MgGeSb2O8 (C2/m)

This crystal was modelled from MgGeP2O8 (C2/m; itself a constructed crystal) by replacing P by Sb.

The geometry is from r2SCAN (our DFT code, 500 eV cutoff) under symmetry constraints. Single-point runs followed with the hybrid HSE06 (our DFT code). Values from PBEsol (our DFT code) follow a separate relaxation.

Computing times, on virtual CPUs of a shared AMD EPYC server
Method | k-points | One run
r2SCAN (our DFT code) | 6×6×4 | 48 s on 1 CPU
PBEsol (our DFT code) | 6×6×4 | 29 s on 1 CPU
r2SCAN+D3(BJ)-ATM (our DFT code) | 6×6×4 | 36 s on 1 CPU
MVS (VASP) | 6×6×4 | not given
HSE06 (our DFT code) | 4×4×3 | 47 s on 1 CPU
DD-RSH-CAM (our DFT code) | 4×4×3 | 84 s on 1 CPU
One run is the wall time to compute the 12-atom cell from scratch, at fixed geometry with those k-points, plus any analysis of its bands, orbitals and charges, which differs between methods. One run of DD-RSH-CAM (our DFT code) leaves out the run for its permittivity.

Spin-orbit coupling is left out of the properties listed below, though the crystal holds Sb.

data_MgGeSb2O8
_symmetry_space_group_name_H-M 'C2/m'
_symmetry_Int_Tables_number 12
_cell_length_a 8.578
_cell_length_b 5.535
_cell_length_c 6.281
_cell_angle_alpha 90
_cell_angle_beta 92.05
_cell_angle_gamma 90
loop_
_atom_site_label
_atom_site_fract_x
_atom_site_fract_y
_atom_site_fract_z
O1 0.2159 0 0.5018
O2 0.2307 0 0.0077
O3 0.012 0.2371 0.7234
Mg1 0 0 0
Sb1 0.3413 0 0.262
Ge1 0 0 0.5

Mg has 6 O at 1.98 to 2.18 Å; Ge has 6 O at 1.85 to 1.92 Å; Sb has 4 O at 1.83 to 1.92 Å.

At 0 K, r2SCAN finds no imaginary vibration at the zone centre.

Property | r2SCAN | HSE06 | PBEsol
Band gap (eV) | 1.41 | 2.52 | 0.77
Formation energy (eV/atom) | −1.619 | n/a | −1.513
Volume per atom (Å³) | 12.42 | n/a | 12.48
Mean static permittivity | 11.9 | n/a | n/a
Bulk modulus (GPa) | n/a | n/a | 67
Harmonic-mean electron mass (m_e) | 0.329 | n/a | 0.286

In r2SCAN the gap is direct; the valence edge is mainly O p. The hybrid DD-RSH-CAM in our DFT code disagrees on the band gap, giving 4.16 eV.